Relaxed crystal structures

InO(NO3) (I-4), relaxed in r2SCAN+rVV10:
{"group": "I-4", "cell": {"a": 12.272, "c": 4.089}, "sites": [["In", "8g", 0.0447, 0.1399, 0.2475], ["O", "8g", 0.0399, 0.1068, 0.7461], ["O", "8g", 0.224, 0.1687, 0.2243], ["O", "8g", 0.2851, 0.0622, 0.8295], ["N", "8g", 0.2998, 0.1369, 0.0369], ["O", "8g", 0.3894, 0.1798, 0.0596]]}

In2O (P-3m1), relaxed in r2SCAN+rVV10:
{"group": "P-3m1", "cell": {"a": 3.169, "c": 6.796}, "sites": [["O", "1a", 0, 0, 0], ["In", "2d", "1/3", "2/3", 0.2304]]}

InO(NO3) (R-3), relaxed in r2SCAN+rVV10:
{"group": "R-3", "cell": {"a": 18.725, "c": 4.246}, "sites": [["In", "18f", 0.0389, 0.142, 0.2458], ["O", "18f", 0.0325, 0.1172, 0.7438], ["O", "18f", 0.1547, 0.2569, 0.2004], ["O", "18f", 0.2127, 0.237, 0.7802], ["N", "18f", 0.2079, 0.2852, -0.0202], ["O", "18f", 0.2548, 0.3585, -0.039]]}

In4O5(NO3)2 (C2/c), relaxed in r2SCAN+rVV10:
{"group": "C2/c", "cell": {"a": 6.878, "b": 19.632, "c": 6.866, "beta": 89.95}, "sites": [["In", "8f", 0.3812, 0.3163, 0.4452], ["In", "8f", 0.805, 0.317, 0.6304], ["O", "8f", 0.1124, 0.2998, 0.5724], ["O", "8f", 0.6783, 0.2993, 0.3621], ["O", "4e", 0, 0.1775, 0.25], ["N", "4e", 0, 0.9566, 0.25], ["O", "4e", 0, 0.0177, 0.25], ["O", "8f", 0.4014, 0.4242, 0.3787], ["N", "4e", 0, 0.5423, 0.25], ["O", "4e", 0, 0.481, 0.25], ["O", "8f", 0.8762, 0.4253, 0.6459]]}

Zn4InO5(NO3) (P21), relaxed in r2SCAN+rVV10:
{"group": "P2_1", "cell": {"a": 3.334, "b": 5.978, "c": 16.946, "beta": 95.26}, "sites": [["In", "2a", 0.2627, 0, 0.0014], ["O", "2a", 0.2461, 0.3277, 0.0177], ["O", "2a", 0.316, -0.0073, 0.1288], ["O", "2a", 0.8017, 0.5185, 0.1288], ["Zn", "2a", 0.3151, 0.3363, 0.1556], ["Zn", "2a", 0.8333, 0.8345, 0.1669], ["O", "2a", 0.3647, 0.3302, 0.2712], ["O", "2a", 0.8917, 0.8297, 0.2825], ["Zn", "2a", 0.3859, 0.0106, 0.3157], ["Zn", "2a", 0.8854, 0.4972, 0.3011], ["O", "2a", 0.8232, 0.1145, 0.4008], ["O", "2a", 0.8829, 0.4768, 0.4185], ["N", "2a", 0.7671, 0.2904, 0.4442], ["O", "2a", 0.6166, 0.2751, 0.5055]]}

InO(NO3) (P2/c), relaxed in r2SCAN+rVV10:
{"group": "P2/n", "cell": {"a": 4.095, "b": 9.923, "c": 3.683, "beta": 88.94}, "sites": [["In", "2e", 0.25, 0.0945, 0.25], ["O", "2f", 0.75, 0.0235, 0.25], ["O", "4g", 0.4496, 0.2669, 0.9452], ["N", "2f", 0.25, 0.3358, 0.75], ["O", "2f", 0.25, 0.4555, 0.75]]}

InO(NO3) (P-1), relaxed in r2SCAN+rVV10:
{"group": "P-1", "cell": {"a": 4.04, "b": 10.371, "c": 3.592, "alpha": 90.53, "beta": 90.39, "gamma": 90.41}, "sites": [["In", "2i", 0.2455, 0.0959, 0.2485], ["O", "2i", 0.746, 0.028, 0.2553], ["O", "2i", 0.0644, 0.2305, 0.737], ["O", "2i", 0.4531, 0.2907, 0.1226], ["N", "2i", 0.2544, 0.3253, 0.8646], ["O", "2i", 0.2374, 0.4318, 0.7485]]}

In4O5(NO3)2 (C2), relaxed in r2SCAN+rVV10:
{"group": "C2", "cell": {"a": 5.341, "b": 5.336, "c": 15.54, "beta": 101.17}, "sites": [["O", "2a", 0, 0, 0], ["In", "4c", 0.2938, 0.2429, 0.0825], ["O", "4c", 0.0944, 0.5177, 0.129], ["O", "4c", 0.129, 0.0193, 0.182], ["In", "4c", 0.8778, 0.2419, 0.2282], ["O", "4c", 0.2452, 0.4226, 0.3114], ["O", "4c", 0.2818, 0.7989, 0.3649], ["N", "4c", 0.2518, 0.5702, 0.3813], ["O", "4c", 0.2349, 0.487, 0.4508]]}
